Relaxed structures: NaGeSb

Biaxial strain was applied to NaGeSb in the (0001) plane. Positive strain is tensile. Indices refer to the conventional cell of the ordered crystal (P63mc). The atoms and the rest of the lattice relaxed, so that the only stress is the imposed one.

NaGeSb (P63mc), relaxed in optB88-vdW (VASP):
{"group": "P6_3mc", "cell": {"a": 4.127, "c": 11.502}, "sites": [["Ge", "2a", 0, 0, 0.179], ["Na", "2b", "1/3", "2/3", 0.998], ["Sb", "2b", "1/3", "2/3", 0.2995]]}

NaGeSb (P63mc), relaxed in vdW-DF3-opt2 (Quantum ESPRESSO):
{"group": "P6_3mc", "cell": {"a": 4.081, "c": 11.517}, "sites": [["Ge", "2a", 0, 0, 0.1796], ["Na", "2b", "1/3", "2/3", 0.9988], ["Sb", "2b", "1/3", "2/3", 0.2982]]}

NaGeSb (P63mc), relaxed in r2SCAN+SOC (our DFT code):
{"group": "P6_3mc", "cell": {"a": 4.049, "c": 11.774}, "sites": [["Ge", "2a", 0, 0, 0.1806], ["Na", "2b", "1/3", "2/3", 0.0003], ["Sb", "2b", "1/3", "2/3", 0.2957]]}

NaGeSb (P63mc), relaxed in HSE06 (our DFT code):
{"group": "P6_3mc", "cell": {"a": 4.032, "c": 11.928}, "sites": [["Ge", "2a", 0, 0, 0.1816], ["Na", "2b", "1/3", "2/3", 0], ["Sb", "2b", "1/3", "2/3", 0.295]]}

NaGeSb (P63mc), relaxed in HSEsol+SOC (our DFT code):
{"group": "P6_3mc", "cell": {"a": 3.992, "c": 11.842}, "sites": [["Ge", "2a", 0, 0, 0.1815], ["Na", "2b", "1/3", "2/3", 0], ["Sb", "2b", "1/3", "2/3", 0.2951]]}

NaGeSb (P63mc), relaxed in vdW-DF-cx (SIESTA):
{"group": "P6_3mc", "cell": {"a": 4.078, "c": 11.784}, "sites": [["Ge", "2a", 0, 0, 0.1794], ["Na", "2b", "1/3", "2/3", 0.9994], ["Sb", "2b", "1/3", "2/3", 0.2978]]}

NaGeSb (P63mc), -1% biaxial strain in the (0001) plane, relaxed in r2SCAN (our DFT code):
{"group": "P6_3mc", "cell": {"a": 4.007, "c": 11.863}, "sites": [["Ge", "2a", 0, 0, 0.1805], ["Na", "2b", "1/3", "2/3", 0.0007], ["Sb", "2b", "1/3", "2/3", 0.2955]]}

NaGeSb (P63mc), -1% biaxial strain in the (0001) plane, relaxed in PBEsol (our DFT code):
{"group": "P6_3mc", "cell": {"a": 3.995, "c": 11.841}, "sites": [["Ge", "2a", 0, 0, 0.1803], ["Na", "2b", "1/3", "2/3", 0], ["Sb", "2b", "1/3", "2/3", 0.2963]]}

NaGeSb (P63mc), -1% biaxial strain in the (0001) plane, relaxed in optB88-vdW (VASP):
{"group": "P6_3mc", "cell": {"a": 4.085, "c": 11.656}, "sites": [["Ge", "2a", 0, 0, 0.1789], ["Na", "2b", "1/3", "2/3", 0.9987], ["Sb", "2b", "1/3", "2/3", 0.2991]]}

NaGeSb (P63mc), -1% biaxial strain in the (0001) plane, relaxed in vdW-DF3-opt2 (Quantum ESPRESSO):
{"group": "P6_3mc", "cell": {"a": 4.04, "c": 11.702}, "sites": [["Ge", "2a", 0, 0, 0.1794], ["Na", "2b", "1/3", "2/3", 0.9995], ["Sb", "2b", "1/3", "2/3", 0.2977]]}

NaGeSb (P63mc), -1% biaxial strain in the (0001) plane, relaxed in r2SCAN+SOC (our DFT code):
{"group": "P6_3mc", "cell": {"a": 4.009, "c": 11.856}, "sites": [["Ge", "2a", 0, 0, 0.1805], ["Na", "2b", "1/3", "2/3", 0.0006], ["Sb", "2b", "1/3", "2/3", 0.2955]]}

NaGeSb (P63mc), -1% biaxial strain in the (0001) plane, relaxed in HSE06 (our DFT code):
{"group": "P6_3mc", "cell": {"a": 3.992, "c": 12.005}, "sites": [["Ge", "2a", 0, 0, 0.1814], ["Na", "2b", "1/3", "2/3", 0.0003], ["Sb", "2b", "1/3", "2/3", 0.2949]]}

NaGeSb (P63mc), -1% biaxial strain in the (0001) plane, relaxed in HSEsol+SOC (our DFT code):
{"group": "P6_3mc", "cell": {"a": 3.952, "c": 11.921}, "sites": [["Ge", "2a", 0, 0, 0.1813], ["Na", "2b", "1/3", "2/3", 0.0002], ["Sb", "2b", "1/3", "2/3", 0.295]]}

NaGeSb (P63mc), -1% biaxial strain in the (0001) plane, relaxed in vdW-DF-cx (SIESTA):
{"group": "P6_3mc", "cell": {"a": 4.037, "c": 11.879}, "sites": [["Ge", "2a", 0, 0, 0.1793], ["Na", "2b", "1/3", "2/3", 0.9998], ["Sb", "2b", "1/3", "2/3", 0.2975]]}

NaGeSb (P63mc), +1% biaxial strain in the (0001) plane, relaxed in r2SCAN (our DFT code):
{"group": "P6_3mc", "cell": {"a": 4.088, "c": 11.694}, "sites": [["Ge", "2a", 0, 0, 0.1807], ["Na", "2b", "1/3", "2/3", 0], ["Sb", "2b", "1/3", "2/3", 0.2959]]}

NaGeSb (P63mc), +1% biaxial strain in the (0001) plane, relaxed in PBEsol (our DFT code):
{"group": "P6_3mc", "cell": {"a": 4.076, "c": 11.537}, "sites": [["Ge", "2a", 0, 0, 0.1807], ["Na", "2b", "1/3", "2/3", 0.9989], ["Sb", "2b", "1/3", "2/3", 0.297]]}

NaGeSb (P63mc), +1% biaxial strain in the (0001) plane, relaxed in optB88-vdW (VASP):
{"group": "P6_3mc", "cell": {"a": 4.167, "c": 11.388}, "sites": [["Ge", "2a", 0, 0, 0.1792], ["Na", "2b", "1/3", "2/3", 0.9975], ["Sb", "2b", "1/3", "2/3", 0.2999]]}

NaGeSb (P63mc), +1% biaxial strain in the (0001) plane, relaxed in vdW-DF3-opt2 (Quantum ESPRESSO):
{"group": "P6_3mc", "cell": {"a": 4.121, "c": 11.418}, "sites": [["Ge", "2a", 0, 0, 0.1798], ["Na", "2b", "1/3", "2/3", 0.9983], ["Sb", "2b", "1/3", "2/3", 0.2985]]}

NaGeSb (P63mc), +1% biaxial strain in the (0001) plane, relaxed in r2SCAN+SOC (our DFT code):
{"group": "P6_3mc", "cell": {"a": 4.09, "c": 11.686}, "sites": [["Ge", "2a", 0, 0, 0.1807], ["Na", "2b", "1/3", "2/3", 0.9999], ["Sb", "2b", "1/3", "2/3", 0.296]]}

NaGeSb (P63mc), +1% biaxial strain in the (0001) plane, relaxed in HSE06 (our DFT code):
{"group": "P6_3mc", "cell": {"a": 4.073, "c": 11.846}, "sites": [["Ge", "2a", 0, 0, 0.1818], ["Na", "2b", "1/3", "2/3", 0.9996], ["Sb", "2b", "1/3", "2/3", 0.2952]]}

NaGeSb (P63mc), +1% biaxial strain in the (0001) plane, relaxed in HSEsol+SOC (our DFT code):
{"group": "P6_3mc", "cell": {"a": 4.032, "c": 11.76}, "sites": [["Ge", "2a", 0, 0, 0.1817], ["Na", "2b", "1/3", "2/3", 0.9996], ["Sb", "2b", "1/3", "2/3", 0.2953]]}

NaGeSb (P63mc), +1% biaxial strain in the (0001) plane, relaxed in vdW-DF-cx (SIESTA):
{"group": "P6_3mc", "cell": {"a": 4.118, "c": 11.632}, "sites": [["Ge", "2a", 0, 0, 0.1797], ["Na", "2b", "1/3", "2/3", 0.9987], ["Sb", "2b", "1/3", "2/3", 0.2982]]}

NaGeSb (P63mc), +2% biaxial strain in the (0001) plane, relaxed in r2SCAN (our DFT code):
{"group": "P6_3mc", "cell": {"a": 4.128, "c": 11.599}, "sites": [["Ge", "2a", 0, 0, 0.1808], ["Na", "2b", "1/3", "2/3", 0.9995], ["Sb", "2b", "1/3", "2/3", 0.2962]]}

NaGeSb (P63mc), +2% biaxial strain in the (0001) plane, relaxed in PBEsol (our DFT code):
{"group": "P6_3mc", "cell": {"a": 4.116, "c": 11.436}, "sites": [["Ge", "2a", 0, 0, 0.1809], ["Na", "2b", "1/3", "2/3", 0.9984], ["Sb", "2b", "1/3", "2/3", 0.2973]]}

NaGeSb (P63mc), +2% biaxial strain in the (0001) plane, relaxed in optB88-vdW (VASP):
{"group": "P6_3mc", "cell": {"a": 4.208, "c": 11.281}, "sites": [["Ge", "2a", 0, 0, 0.1793], ["Na", "2b", "1/3", "2/3", 0.997], ["Sb", "2b", "1/3", "2/3", 0.3003]]}

NaGeSb (P63mc), +2% biaxial strain in the (0001) plane, relaxed in vdW-DF3-opt2 (Quantum ESPRESSO):
{"group": "P6_3mc", "cell": {"a": 4.162, "c": 11.316}, "sites": [["Ge", "2a", 0, 0, 0.1799], ["Na", "2b", "1/3", "2/3", 0.9978], ["Sb", "2b", "1/3", "2/3", 0.299]]}

NaGeSb (P63mc), +2% biaxial strain in the (0001) plane, relaxed in r2SCAN+SOC (our DFT code):
{"group": "P6_3mc", "cell": {"a": 4.13, "c": 11.588}, "sites": [["Ge", "2a", 0, 0, 0.1809], ["Na", "2b", "1/3", "2/3", 0.9994], ["Sb", "2b", "1/3", "2/3", 0.2963]]}

NaGeSb (P63mc), +2% biaxial strain in the (0001) plane, relaxed in HSE06 (our DFT code):
{"group": "P6_3mc", "cell": {"a": 4.113, "c": 11.76}, "sites": [["Ge", "2a", 0, 0, 0.182], ["Na", "2b", "1/3", "2/3", 0.9992], ["Sb", "2b", "1/3", "2/3", 0.2954]]}

NaGeSb (P63mc), +2% biaxial strain in the (0001) plane, relaxed in HSEsol+SOC (our DFT code):
{"group": "P6_3mc", "cell": {"a": 4.072, "c": 11.671}, "sites": [["Ge", "2a", 0, 0, 0.1818], ["Na", "2b", "1/3", "2/3", 0.9992], ["Sb", "2b", "1/3", "2/3", 0.2956]]}

NaGeSb (P63mc), +2% biaxial strain in the (0001) plane, relaxed in vdW-DF-cx (SIESTA):
{"group": "P6_3mc", "cell": {"a": 4.159, "c": 11.482}, "sites": [["Ge", "2a", 0, 0, 0.1799], ["Na", "2b", "1/3", "2/3", 0.998], ["Sb", "2b", "1/3", "2/3", 0.2987]]}

NaGeSb (P63mc), +2% biaxial strain in the (0001) plane, other dimensions held, relaxed in r2SCAN (our DFT code):
{"group": "P6_3mc", "cell": {"a": 4.128, "c": 11.782}, "sites": [["Ge", "2a", 0, 0, 0.1814], ["Na", "2b", "1/3", "2/3", 0], ["Sb", "2b", "1/3", "2/3", 0.2952]]}

NaGeSb (P63mc), +2% biaxial strain in the (0001) plane, other dimensions held, relaxed in PBEsol (our DFT code):
{"group": "P6_3mc", "cell": {"a": 4.116, "c": 11.637}, "sites": [["Ge", "2a", 0, 0, 0.1816], ["Na", "2b", "1/3", "2/3", 0.9988], ["Sb", "2b", "1/3", "2/3", 0.2962]]}

NaGeSb (P63mc), +2% biaxial strain in the (0001) plane, other dimensions held, relaxed in optB88-vdW (VASP):
{"group": "P6_3mc", "cell": {"a": 4.208, "c": 11.508}, "sites": [["Ge", "2a", 0, 0, 0.1802], ["Na", "2b", "1/3", "2/3", 0.9974], ["Sb", "2b", "1/3", "2/3", 0.299]]}

NaGeSb (P63mc), +2% biaxial strain in the (0001) plane, other dimensions held, relaxed in vdW-DF3-opt2 (Quantum ESPRESSO):
{"group": "P6_3mc", "cell": {"a": 4.162, "c": 11.518}, "sites": [["Ge", "2a", 0, 0, 0.1808], ["Na", "2b", "1/3", "2/3", 0.998], ["Sb", "2b", "1/3", "2/3", 0.2979]]}

NaGeSb (P63mc), +2% biaxial strain in the (0001) plane, other dimensions held, relaxed in r2SCAN+SOC (our DFT code):
{"group": "P6_3mc", "cell": {"a": 4.13, "c": 11.773}, "sites": [["Ge", "2a", 0, 0, 0.1814], ["Na", "2b", "1/3", "2/3", 0.9999], ["Sb", "2b", "1/3", "2/3", 0.2952]]}

NaGeSb (P63mc), +2% biaxial strain in the (0001) plane, other dimensions held, relaxed in HSE06 (our DFT code):
{"group": "P6_3mc", "cell": {"a": 4.113, "c": 11.928}, "sites": [["Ge", "2a", 0, 0, 0.1825], ["Na", "2b", "1/3", "2/3", 0.9996], ["Sb", "2b", "1/3", "2/3", 0.2945]]}

NaGeSb (P63mc), +2% biaxial strain in the (0001) plane, other dimensions held, relaxed in HSEsol+SOC (our DFT code):
{"group": "P6_3mc", "cell": {"a": 4.072, "c": 11.843}, "sites": [["Ge", "2a", 0, 0, 0.1824], ["Na", "2b", "1/3", "2/3", 0.9996], ["Sb", "2b", "1/3", "2/3", 0.2946]]}

NaGeSb (P63mc), +2% biaxial strain in the (0001) plane, other dimensions held, relaxed in vdW-DF-cx (SIESTA):
{"group": "P6_3mc", "cell": {"a": 4.159, "c": 11.784}, "sites": [["Ge", "2a", 0, 0, 0.1806], ["Na", "2b", "1/3", "2/3", 0.9989], ["Sb", "2b", "1/3", "2/3", 0.2971]]}
